Relaxed structures from a DFT study of interstitial H in amorphous InGaZnO4 (cooled at 3 K/ps)

They can include metastable forms and reference structures, such as a clean host or a free molecule. Learned potentials proposed many of the starting structures, and made any amorphous part.

A periodic cell (Ga24HIn24O96Zn24, charge +1), relaxed in HSE06:
169
Lattice="12.9457 0 0 0 12.9457 0 0 0 12.9457" pbc="T T T"
In 11.088 8.311 0.045
O 5.449 1.099 0.129
Zn 3.45 4.838 0.057
O 2.278 6.282 0.118
Zn 3.34 7.916 0.128
O 8.164 12.921 0.146
Zn 1.034 2.39 0.264
O 5.195 7.822 0.388
O 12.426 6.619 0.485
Ga 4.6 12.408 0.685
O 9.47 7.396 0.835
In 2.252 10.413 0.808
Ga 9.759 0.58 0.903
O 5.124 4.364 0.92
Ga 12.018 4.815 0.969
Zn 12.372 11.483 1.017
Zn 7.178 1.645 1.211
O 12.098 9.542 1.311
O 7.657 10.028 1.442
In 6.322 5.945 1.538
In 4.291 2.405 1.564
Ga 9.386 3.731 1.567
Zn 5.785 9.359 1.617
O 4.292 10.744 1.646
O 10.838 12.364 1.76
Ga 8.619 8.551 1.949
In 1.147 6.802 1.966
O 2.373 8.58 1.959
O 1.152 11.641 2.029
O 3.749 0.443 2.067
O 0.866 1.927 2.098
O 9.11 1.911 2.148
O 7.895 4.601 2.135
O 0.547 4.857 2.204
O 10.917 4.297 2.376
O 7.073 7.674 2.4
Zn 1.918 0.442 2.61
O 6.083 2.047 2.735
Ga 1.227 3.414 3.072
O 3.113 3.471 3.072
O 2.995 6.29 3.088
Ga 11.809 9.158 3.063
O 9.904 9.052 3.252
O 12.762 7.636 3.406
Ga 3.266 8.067 3.528
O 5.687 5.671 3.624
O 4.907 8.858 3.592
Zn 4.518 10.854 3.648
Zn 11.002 12.135 3.623
Ga 3.969 4.931 3.817
Zn 1.056 11.271 4.009
Ga 5.871 0.852 4.078
O 12.194 10.648 4.053
Zn 9.263 1.713 4.232
In 7.703 4.735 4.16
Zn 11.374 4.343 4.262
O 5.92 11.985 4.299
In 6.511 7.709 4.425
O 1.335 0.238 4.598
O 0.129 3.364 4.584
O 8.431 6.637 4.586
O 2.887 10.93 4.769
O 11.055 0.754 4.926
O 9.472 3.579 4.903
Ga 9.313 9.687 4.885
O 4.34 1.335 5.005
O 9.455 11.538 4.958
O 7.547 1.044 5.076
O 2.299 8.013 5.055
O 7.501 9.501 5.183
In 0.345 7.125 5.333
O 11.384 5.973 5.42
In 0.174 1.624 5.627
O 3.953 4.472 5.614
Zn 7.408 11.829 5.565
Ga 9.757 6.779 5.819
O 6.835 4.158 5.871
In 3.048 12.823 5.897
Ga 3.883 2.716 6.163
O 10.011 8.585 6.188
Ga 10.449 12.5 6.254
Zn 6.909 2.28 6.422
O 6.09 7.355 6.424
In 2.154 9.598 6.378
O 0.235 8.778 6.556
O 2.262 1.969 6.694
Ga 9.397 3.849 6.781
In 5.475 5.418 6.8
O 0.843 5.786 6.862
O 11.481 11.256 7.103
O 9.132 5.648 7.189
In 7.211 9.062 7.226
O 1.832 11.496 7.19
O 11.145 3.599 7.295
O 5.242 2.521 7.434
Zn 11.96 5.353 7.363
O 7.878 11.282 7.426
O 9.896 0.537 7.683
O 12.846 1.097 7.672
In 11.516 9.151 7.673
O 4.272 12.817 7.652
O 8.249 2.795 7.782
O 3.134 8.432 7.821
In 2.122 6.616 8.15
O 3.902 5.571 8.246
Zn 11.12 1.954 8.336
O 11.35 7.071 8.271
O 5.664 9.849 8.31
In 0.054 11.944 8.352
In 1.65 1.793 8.731
Zn 3.117 11.729 8.708
Ga 4.951 1.252 8.837
O 6.477 5.245 8.821
O 8.07 8.18 8.862
Zn 6.593 11.426 8.925
Ga 7.232 3.525 9.136
In 8.482 6.193 9.085
Ga 4.399 8.844 9.078
In 9.515 11.963 9.06
H 8.51 1.405 9.339
O 10.285 9.844 9.259
O 0.2 10.025 9.279
O 3.444 1.746 9.712
O 1.601 12.667 9.654
Ga 4.863 5.693 9.765
O 1.353 3.452 9.938
O 6.175 2.338 9.964
O 1.924 7.309 10.046
O 3.489 10.245 9.95
O 11.435 12.37 9.968
O 5.643 12.735 9.97
O 8.59 4.327 10.122
Ga 11.332 6.966 10.061
O 8.708 1.043 10.218
O 11.339 2.644 10.184
O 5.074 7.495 10.273
Ga 8.833 9.162 10.331
Zn 1.71 9.283 10.286
O 8.097 11.056 10.298
O 12.438 5.581 10.491
O 9.607 7.02 10.729
Ga 12.701 3.777 10.757
In 11.745 10.414 10.832
Zn 3.127 3.084 10.977
Zn 4.546 11.4 11.078
Zn 11.763 0.876 11.227
O 4.516 4.606 11.165
O 12.163 8.226 11.175
In 6.822 0.871 11.431
In 9.508 2.918 11.398
Ga 1.474 12.558 11.515
O 7.473 8.874 11.615
In 0.806 6.792 11.684
O 0.637 1.173 11.795
Ga 6.212 7.633 11.792
O 9.981 9.883 11.95
Zn 6.208 4.047 12.148
O 2.019 9.014 12.228
O 0.205 11.329 12.161
O 6.98 5.987 12.324
Zn 8.96 6.078 12.4
O 3.046 12.016 12.376
O 7.591 2.724 12.467
In 7.873 10.855 12.507
O 5.816 11.438 12.467
O 10.563 1.534 12.565
O 12.818 3.829 12.591
O 2.911 2.969 12.914
O 9.952 4.446 12.874

A periodic cell (Ga24HIn24O96Zn24, charge -1), relaxed in r2SCAN:
169
Lattice="12.9457 0 0 0 12.9457 0 0 0 12.9457" pbc="T T T"
O 8.353 12.86 0.002
Zn 3.468 4.875 0.056
O 2.278 6.297 0.117
Zn 3.378 7.908 0.083
O 5.539 1.162 0.236
Zn 1.032 2.402 0.236
In 11.177 8.373 0.177
O 5.24 7.811 0.342
O 12.444 6.624 0.557
Ga 4.708 12.425 0.7
O 5.157 4.334 0.826
O 9.5 7.395 0.801
In 2.286 10.426 0.815
Ga 9.81 0.604 0.898
Ga 12.05 4.818 0.971
Zn 12.418 11.48 0.999
Zn 7.155 2.062 1.265
In 6.326 5.932 1.433
O 12.353 9.526 1.398
O 7.68 10.001 1.402
Ga 9.436 3.828 1.523
In 4.275 2.441 1.551
Zn 5.835 9.323 1.612
O 4.38 10.736 1.58
O 10.975 12.436 1.726
O 9.051 2.043 1.928
Ga 8.653 8.539 1.936
In 1.171 6.82 1.978
O 2.43 8.583 1.967
O 1.226 11.679 2.045
O 0.926 1.898 2.06
O 7.892 4.613 2.062
O 3.889 0.438 2.16
O 0.593 4.839 2.198
O 7.101 7.641 2.341
O 10.961 4.295 2.39
Zn 2.022 0.451 2.624
O 6.051 2.258 2.835
Ga 1.233 3.382 3.073
O 3.119 3.444 3.092
O 3.024 6.266 3.064
Ga 11.887 9.205 3.131
O 9.961 9.045 3.218
O 12.792 7.636 3.446
H 9.334 0.186 3.484
O 5.687 5.628 3.547
Ga 3.301 8.042 3.535
O 4.941 8.839 3.547
Zn 4.521 10.823 3.596
Zn 10.93 12.291 3.63
Ga 3.978 4.907 3.83
Ga 5.755 0.881 4.007
Zn 1.033 11.329 4.02
Zn 9.032 1.619 4.087
In 7.629 4.62 4.097
O 12.172 10.726 4.092
O 5.892 12.001 4.186
Zn 11.38 4.217 4.279
In 6.531 7.614 4.367
O 8.434 6.52 4.53
O 1.471 0.253 4.58
O 0.164 3.31 4.592
O 9.424 3.427 4.8
O 2.904 10.872 4.752
Ga 9.34 9.624 4.878
O 4.291 1.343 5.046
O 7.349 1.063 5.098
O 2.357 7.929 5.079
O 7.52 9.41 5.059
O 9.478 11.439 5.111
O 11.446 0.532 5.156
In 0.37 7.022 5.341
O 11.392 5.871 5.385
Zn 7.462 11.938 5.409
O 3.923 4.469 5.63
In 0.251 1.568 5.698
O 6.774 4.137 5.845
Ga 9.758 6.686 5.769
In 3.098 12.759 5.907
O 10.06 8.483 6.135
Ga 3.81 2.726 6.199
O 5.984 7.354 6.346
Ga 10.561 12.369 6.329
Zn 6.744 2.285 6.433
In 2.158 9.557 6.36
O 0.255 8.714 6.534
Ga 9.387 3.742 6.679
O 2.243 1.92 6.784
In 5.477 5.398 6.869
O 0.846 5.673 6.865
O 9.152 5.538 7.126
In 7.067 9.113 7.104
O 11.159 3.513 7.181
O 1.841 11.476 7.196
O 11.45 11.103 7.282
O 7.62 11.329 7.266
Zn 11.931 5.276 7.363
O 5.132 2.525 7.506
O 9.945 0.533 7.647
O 8.25 2.653 7.608
In 11.523 9.036 7.666
O 4.351 12.738 7.695
O 12.864 1.048 7.795
O 3.026 8.428 7.901
In 2.045 6.574 8.205
O 11.433 6.969 8.229
O 5.515 9.867 8.207
Zn 11.142 1.948 8.316
O 3.839 5.554 8.264
Zn 6.06 11.743 8.271
In 0.044 11.9 8.42
O 7.986 8.103 8.642
Zn 3.089 11.685 8.735
In 1.609 1.778 8.841
O 6.438 5.324 8.817
Ga 4.949 1.372 8.99
In 8.381 6.033 9.013
Ga 4.346 8.843 9.098
Ga 7.74 2.79 9.331
O 0.221 10.003 9.347
In 9.303 12.429 9.261
O 10.461 9.24 9.507
Ga 4.882 5.716 9.738
O 1.631 12.624 9.677
O 3.401 1.72 9.845
O 1.361 3.57 9.901
O 5.716 12.781 9.909
O 8.731 4.169 10.029
Ga 11.217 7.148 10.027
Ga 8.683 9.102 10.034
O 3.515 10.266 10.018
O 11.357 12.355 10.022
O 6.131 2.443 10.116
O 1.906 7.276 10.11
O 8.589 1.269 10.217
O 11.409 2.609 10.161
O 5.045 7.537 10.285
Zn 1.698 9.262 10.347
O 8.318 10.978 10.255
O 12.283 5.627 10.489
O 9.478 6.909 10.616
Ga 12.678 3.85 10.709
In 11.708 10.399 10.882
Zn 3.077 3.2 10.969
Zn 4.676 11.41 11.044
Zn 11.843 0.85 11.241
O 4.45 4.669 11.154
O 12.178 8.202 11.277
In 9.624 2.93 11.483
O 7.553 8.867 11.521
Ga 1.573 12.57 11.544
In 6.88 0.775 11.552
O 0.737 1.221 11.704
In 0.733 6.693 11.69
Ga 6.261 7.639 11.734
Zn 6.194 3.996 11.913
O 7.004 5.974 12.226
O 2.089 9.046 12.239
O 0.299 11.348 12.166
Zn 8.991 6.118 12.335
O 10.211 10.115 12.339
O 5.985 11.602 12.391
O 3.161 12.072 12.395
O 7.638 2.816 12.453
In 8.116 10.809 12.476
O 10.728 1.579 12.612
O 12.896 3.899 12.55
O 2.904 2.995 12.914
O 10.07 4.544 12.863

A periodic cell (Ga24HIn24O96Zn24, charge -1), relaxed in HSE06:
169
Lattice="12.9457 0 0 0 12.9457 0 0 0 12.9457" pbc="T T T"
Zn 3.476 4.878 0.035
O 2.27 6.294 0.119
Zn 3.37 7.901 0.102
O 5.533 1.158 0.215
Zn 1.045 2.413 0.241
In 11.177 8.378 0.171
O 5.241 7.829 0.335
O 12.453 6.625 0.565
Ga 4.697 12.429 0.685
O 5.159 4.35 0.83
O 9.507 7.41 0.787
In 2.304 10.427 0.827
Ga 9.798 0.596 0.895
Ga 12.062 4.823 0.986
Zn 12.415 11.467 1.008
Zn 7.148 2.036 1.253
In 6.345 5.921 1.447
O 12.325 9.518 1.405
O 7.681 9.979 1.371
In 4.272 2.443 1.54
Ga 9.434 3.822 1.528
Zn 5.831 9.33 1.598
O 4.373 10.745 1.58
O 10.977 12.451 1.728
O 9.04 2.038 1.92
Ga 8.655 8.534 1.934
In 1.173 6.817 1.99
O 2.427 8.575 1.974
O 1.231 11.661 2.045
O 3.862 0.451 2.116
O 0.94 1.913 2.065
O 7.902 4.611 2.093
O 0.59 4.846 2.22
O 7.112 7.627 2.342
O 10.961 4.293 2.384
Zn 2.008 0.446 2.62
O 6.029 2.232 2.808
Ga 1.243 3.387 3.081
O 3.126 3.459 3.08
O 3.013 6.271 3.098
Ga 11.876 9.195 3.135
O 9.954 9.04 3.22
H 9.326 0.185 3.491
O 5.69 5.632 3.546
O 12.801 7.639 3.456
Ga 3.297 8.046 3.544
O 4.94 8.835 3.539
Zn 4.521 10.82 3.602
Zn 10.938 12.294 3.636
Ga 3.985 4.91 3.833
Ga 5.747 0.882 4.004
Zn 1.038 11.319 4.019
Zn 9.012 1.63 4.087
In 7.649 4.652 4.12
O 12.176 10.715 4.084
O 5.904 12.007 4.14
Zn 11.397 4.227 4.273
In 6.532 7.618 4.356
O 8.441 6.534 4.55
O 1.47 0.242 4.584
O 0.168 3.287 4.592
O 9.423 3.439 4.811
O 2.913 10.876 4.775
Ga 9.34 9.62 4.883
O 4.277 1.323 5.037
O 7.332 1.076 5.087
O 2.346 7.963 5.08
O 7.531 9.38 5.056
O 9.482 11.432 5.121
O 11.451 0.514 5.179
O 11.404 5.879 5.385
In 0.374 7.056 5.354
Zn 7.456 11.937 5.379
O 3.935 4.453 5.627
In 0.251 1.548 5.689
O 6.768 4.164 5.845
Ga 9.774 6.693 5.776
In 3.087 12.754 5.914
O 10.09 8.486 6.124
Ga 3.816 2.71 6.191
O 5.964 7.357 6.319
Ga 10.557 12.356 6.346
Zn 6.763 2.312 6.426
In 2.155 9.563 6.378
O 0.255 8.734 6.547
Ga 9.409 3.752 6.685
O 2.243 1.917 6.775
In 5.466 5.416 6.859
O 0.862 5.714 6.867
O 9.171 5.545 7.132
In 7.041 9.108 7.091
O 11.168 3.524 7.197
O 7.553 11.289 7.206
O 1.828 11.475 7.199
O 11.454 11.103 7.305
Zn 11.952 5.288 7.356
O 5.137 2.49 7.485
O 8.267 2.664 7.604
O 9.952 0.512 7.676
In 11.521 9.039 7.672
O 4.336 12.721 7.689
O 12.875 1.044 7.787
O 3.024 8.432 7.906
In 2.054 6.588 8.216
O 11.459 6.98 8.236
O 5.527 9.833 8.247
Zn 11.16 1.951 8.314
O 3.841 5.57 8.263
Zn 6.043 11.718 8.264
In 0.044 11.901 8.429
O 8.012 8.108 8.604
Zn 3.069 11.688 8.74
In 1.613 1.777 8.822
O 6.435 5.357 8.797
Ga 4.951 1.353 8.973
In 8.378 6.034 9.001
Ga 4.334 8.837 9.116
Ga 7.745 2.778 9.325
In 9.352 12.461 9.326
O 0.22 10.02 9.371
O 10.466 9.234 9.512
Ga 4.888 5.719 9.733
O 1.618 12.638 9.682
O 3.402 1.721 9.809
O 1.348 3.535 9.91
O 5.712 12.769 9.9
O 8.707 4.165 10.029
Ga 11.222 7.137 10.028
Ga 8.678 9.121 9.995
O 3.508 10.267 10.016
O 11.375 12.361 10.047
O 6.136 2.414 10.086
O 1.895 7.281 10.116
O 8.586 1.274 10.229
O 11.4 2.618 10.172
O 8.337 10.991 10.238
O 5.041 7.53 10.297
Zn 1.694 9.267 10.368
O 12.306 5.626 10.497
O 9.485 6.876 10.593
Ga 12.676 3.847 10.722
In 11.706 10.397 10.885
Zn 3.088 3.179 10.957
Zn 4.673 11.413 11.045
O 4.46 4.66 11.139
Zn 11.85 0.872 11.264
O 12.171 8.191 11.284
In 6.868 0.774 11.542
In 9.606 2.939 11.486
O 7.552 8.873 11.479
Ga 1.559 12.555 11.549
O 0.738 1.203 11.742
In 0.73 6.699 11.698
Ga 6.264 7.65 11.739
Zn 6.199 4.016 11.932
O 7.003 5.991 12.246
O 0.284 11.343 12.167
Zn 8.996 6.124 12.327
O 2.102 9.062 12.258
O 10.214 10.118 12.333
O 7.623 2.809 12.444
O 5.981 11.597 12.392
O 3.153 12.063 12.388
In 8.116 10.802 12.461
O 10.69 1.578 12.603
O 12.879 3.893 12.563
O 2.915 3.003 12.905
O 10.042 4.534 12.865
O 8.349 12.847 12.932

A periodic cell (Ga24HIn24O96Zn24, charge -1), relaxed in r2SCAN:
169
Lattice="12.9457 0 0 0 12.9457 0 0 0 12.9457" pbc="T T T"
O 10.056 4.483 0.004
Zn 3.478 4.869 0.025
Zn 3.374 7.934 0.036
O 2.295 6.307 0.091
In 11.121 8.385 0.118
O 5.471 1.129 0.186
O 8.218 12.926 0.231
Zn 1.054 2.42 0.259
O 5.224 7.863 0.33
O 12.429 6.636 0.503
Ga 4.633 12.414 0.685
O 5.155 4.326 0.839
O 9.486 7.393 0.807
In 2.237 10.415 0.793
Ga 9.809 0.561 0.981
Ga 12.013 4.825 0.956
Zn 12.345 11.447 0.978
Zn 7.214 1.739 1.262
O 12.302 9.503 1.376
In 6.368 5.875 1.467
O 7.658 9.998 1.458
In 4.299 2.428 1.553
Ga 9.433 3.724 1.624
Zn 5.8 9.327 1.623
O 4.329 10.741 1.604
O 10.894 12.346 1.837
In 1.172 6.817 1.944
O 2.405 8.596 1.944
Ga 8.629 8.517 1.951
O 1.154 11.666 2.02
O 3.769 0.446 2.091
O 0.855 1.929 2.085
O 7.933 4.583 2.148
O 9.161 1.904 2.211
O 0.584 4.855 2.166
O 10.974 4.285 2.415
O 7.082 7.617 2.357
Zn 1.927 0.455 2.591
O 6.094 2.144 2.77
Ga 1.228 3.416 3.066
O 3.116 3.463 3.077
O 3.012 6.301 3.072
Ga 11.865 9.142 3.105
O 9.946 9.034 3.227
O 12.771 7.586 3.421
Ga 3.285 8.081 3.516
O 5.696 5.617 3.566
O 4.933 8.863 3.562
Zn 4.537 10.869 3.603
Zn 11.076 12.118 3.686
Ga 3.969 4.935 3.821
Zn 1.094 11.271 3.984
Ga 5.885 0.918 4.089
O 12.248 10.617 4.121
In 7.656 4.624 4.177
O 5.917 12.029 4.23
Zn 9.286 1.688 4.289
Zn 11.395 4.349 4.292
In 6.501 7.604 4.39
O 1.33 0.244 4.576
O 0.149 3.371 4.59
O 8.429 6.549 4.575
O 2.919 10.941 4.748
O 9.522 3.569 4.886
Ga 9.303 9.651 4.864
O 9.476 11.505 4.934
O 11.07 0.722 4.982
O 2.306 8.04 5.038
O 7.571 1.035 5.06
O 4.365 1.367 5.058
O 7.489 9.43 5.07
In 0.365 7.094 5.348
O 11.387 5.964 5.44
Zn 7.44 11.886 5.449
In 0.152 1.62 5.643
O 3.891 4.529 5.613
O 6.749 3.964 5.829
Ga 9.742 6.76 5.822
In 3.048 12.834 5.885
Ga 3.822 2.776 6.164
O 10.029 8.568 6.164
Ga 10.42 12.428 6.297
O 6.03 7.28 6.383
In 2.141 9.622 6.374
Zn 6.841 2.12 6.625
O 0.258 8.732 6.611
O 2.227 1.94 6.682
Ga 9.466 3.86 6.75
O 0.876 5.732 6.849
In 5.513 5.27 6.905
In 7.067 9.081 7.13
O 11.494 11.197 7.087
O 9.138 5.632 7.19
O 1.809 11.527 7.19
O 11.225 3.594 7.266
O 7.762 11.263 7.275
Zn 11.988 5.362 7.397
O 5.058 2.739 7.524
O 4.306 12.761 7.648
O 9.918 0.578 7.652
O 12.832 1.097 7.707
O 8.359 2.786 7.689
In 11.503 9.128 7.704
H 6.668 0.8 7.846
O 3.115 8.473 7.833
In 2.112 6.64 8.151
Zn 6.142 11.882 8.206
O 3.865 5.585 8.278
O 11.401 7.049 8.259
O 5.582 9.958 8.251
Zn 11.129 1.989 8.354
In 0.001 11.958 8.37
In 1.658 1.794 8.748
O 7.95 8.123 8.725
Zn 3.084 11.754 8.734
Ga 5.035 1.39 8.884
O 6.454 5.311 8.86
In 8.366 6.059 9.097
Ga 4.386 8.901 9.082
In 9.258 12.436 9.248
O 0.149 10.057 9.309
Ga 7.754 2.806 9.383
O 10.303 9.589 9.399
O 3.45 1.709 9.749
O 1.577 12.669 9.659
Ga 4.894 5.734 9.759
O 1.375 3.5 9.911
O 5.623 12.76 9.949
O 1.879 7.361 10.04
Ga 8.596 9.262 10.025
O 3.465 10.279 9.989
O 11.331 12.417 9.977
Ga 11.248 7.003 10.054
O 6.142 2.457 10.17
O 11.389 2.61 10.21
O 8.693 4.19 10.16
O 8.584 1.267 10.278
O 5.061 7.571 10.289
Zn 1.667 9.325 10.289
O 8.189 11.115 10.352
O 12.396 5.604 10.477
Ga 12.717 3.812 10.735
O 9.533 6.873 10.67
Zn 3.144 3.128 10.947
In 11.64 10.453 10.85
Zn 4.653 11.409 11.027
O 4.469 4.662 11.162
O 12.096 8.234 11.204
Zn 11.832 0.854 11.258
In 6.812 0.75 11.514
In 9.61 2.895 11.549
Ga 1.528 12.567 11.528
O 7.579 8.888 11.556
In 0.768 6.814 11.676
O 0.704 1.202 11.776
Ga 6.276 7.66 11.754
Zn 6.218 3.947 11.953
O 0.23 11.353 12.147
O 1.988 9.006 12.216
O 7.005 5.984 12.264
Zn 8.993 6.058 12.374
O 10.181 10.197 12.365
O 5.937 11.552 12.427
O 3.099 12.014 12.376
In 8.052 10.846 12.549
O 7.671 2.774 12.587
O 12.85 3.855 12.571
O 10.693 1.501 12.668
O 2.916 2.988 12.897

A periodic cell (Ga24HIn24O96Zn24, charge -1), relaxed in HSE06:
169
Lattice="12.9457 0 0 0 12.9457 0 0 0 12.9457" pbc="T T T"
O 10.039 4.477 0.008
Zn 3.487 4.87 -0.001
Zn 3.363 7.926 0.05
O 2.288 6.302 0.094
In 11.126 8.394 0.115
O 5.469 1.121 0.173
O 8.218 12.911 0.21
Zn 1.071 2.433 0.253
O 5.219 7.898 0.312
O 12.437 6.636 0.515
Ga 4.627 12.416 0.682
O 5.159 4.336 0.836
O 9.496 7.407 0.792
In 2.259 10.415 0.811
Ga 9.797 0.557 0.973
Ga 12.023 4.828 0.966
Zn 12.346 11.437 0.989
Zn 7.209 1.73 1.253
O 12.275 9.499 1.387
O 7.66 9.976 1.428
In 4.297 2.431 1.536
In 6.393 5.851 1.479
Ga 9.437 3.717 1.627
Zn 5.795 9.338 1.605
O 4.318 10.752 1.614
O 10.894 12.362 1.836
Ga 8.63 8.51 1.947
In 1.173 6.813 1.956
O 2.403 8.587 1.952
O 1.161 11.651 2.023
O 3.753 0.463 2.058
O 0.875 1.941 2.079
O 9.155 1.899 2.205
O 7.942 4.569 2.175
O 0.581 4.859 2.184
O 10.976 4.282 2.411
O 7.095 7.596 2.353
Zn 1.919 0.451 2.585
O 6.074 2.123 2.749
Ga 1.236 3.417 3.068
O 3.122 3.475 3.06
O 2.998 6.305 3.101
Ga 11.855 9.135 3.113
O 9.937 9.032 3.23
O 12.785 7.596 3.434
Ga 3.282 8.082 3.524
O 5.699 5.618 3.56
O 4.932 8.855 3.552
Zn 4.533 10.858 3.617
Zn 11.055 12.109 3.687
Ga 3.974 4.938 3.815
Zn 1.091 11.269 3.988
Ga 5.869 0.916 4.078
O 12.242 10.617 4.11
In 7.677 4.653 4.194
O 5.923 12.032 4.187
Zn 9.272 1.696 4.293
Zn 11.408 4.349 4.289
In 6.503 7.604 4.374
O 1.334 0.237 4.581
O 0.152 3.342 4.586
O 8.438 6.56 4.591
O 2.92 10.945 4.772
O 9.523 3.572 4.895
Ga 9.299 9.642 4.87
O 11.063 0.709 4.997
O 2.302 8.071 5.043
O 9.475 11.495 4.953
O 7.545 1.049 5.058
O 4.353 1.352 5.052
O 7.494 9.4 5.067
O 11.403 5.97 5.434
In 0.372 7.128 5.36
Zn 7.423 11.884 5.426
In 0.156 1.599 5.636
O 3.901 4.516 5.601
O 6.765 4.014 5.838
Ga 9.761 6.764 5.826
In 3.045 12.83 5.895
Ga 3.821 2.767 6.155
O 10.059 8.567 6.151
Ga 10.42 12.422 6.313
O 6.005 7.285 6.351
In 2.144 9.627 6.394
Zn 6.842 2.156 6.61
O 0.253 8.766 6.602
O 2.23 1.933 6.678
Ga 9.475 3.866 6.756
In 5.499 5.291 6.891
O 0.889 5.774 6.853
In 7.03 9.073 7.116
O 11.492 11.201 7.116
O 9.167 5.638 7.197
O 7.683 11.234 7.228
O 1.807 11.528 7.199
O 11.227 3.604 7.275
Zn 12.002 5.371 7.384
O 5.063 2.734 7.497
O 4.311 12.74 7.637
O 9.923 0.561 7.677
O 12.843 1.091 7.695
O 8.365 2.789 7.684
In 11.505 9.13 7.705
H 6.663 0.843 7.923
O 3.096 8.473 7.851
In 2.115 6.643 8.175
Zn 6.127 11.841 8.233
Zn 11.15 1.994 8.349
O 3.864 5.596 8.275
O 11.437 7.059 8.263
O 5.575 9.917 8.278
In 0.007 11.956 8.38
In 1.666 1.79 8.733
O 7.973 8.128 8.682
Zn 3.079 11.763 8.743
O 6.452 5.346 8.835
Ga 5.064 1.375 8.856
In 8.364 6.059 9.082
Ga 4.364 8.891 9.105
O 0.148 10.07 9.328
In 9.3 12.48 9.312
Ga 7.752 2.79 9.374
O 10.323 9.551 9.413
O 3.467 1.71 9.698
Ga 4.901 5.737 9.749
O 1.57 12.682 9.665
O 1.364 3.466 9.913
Ga 8.594 9.27 9.986
O 3.458 10.281 9.993
O 11.344 12.421 9.998
O 5.619 12.745 9.964
Ga 11.257 7.004 10.051
O 1.869 7.357 10.058
O 6.142 2.447 10.16
O 11.382 2.618 10.217
O 8.665 4.183 10.156
O 8.576 1.276 10.297
O 5.056 7.562 10.296
Zn 1.66 9.325 10.313
O 8.215 11.12 10.327
O 12.407 5.603 10.485
O 9.541 6.834 10.644
Ga 12.717 3.81 10.739
Zn 3.17 3.104 10.924
In 11.636 10.449 10.852
Zn 4.646 11.404 11.045
O 4.478 4.66 11.145
O 12.097 8.22 11.216
Zn 11.836 0.875 11.278
In 6.796 0.761 11.508
In 9.594 2.909 11.55
O 7.574 8.893 11.511
Ga 1.513 12.553 11.535
In 0.761 6.806 11.687
O 0.705 1.186 11.804
Ga 6.276 7.67 11.757
Zn 6.227 3.962 11.955
O 0.205 11.356 12.144
O 1.995 9.027 12.238
O 7.006 6.002 12.284
Zn 8.999 6.067 12.366
O 10.179 10.193 12.354
O 5.929 11.53 12.445
O 3.088 12.008 12.379
In 8.049 10.837 12.529
O 7.664 2.774 12.586
O 12.843 3.856 12.576
O 10.66 1.508 12.659
O 2.933 2.991 12.876
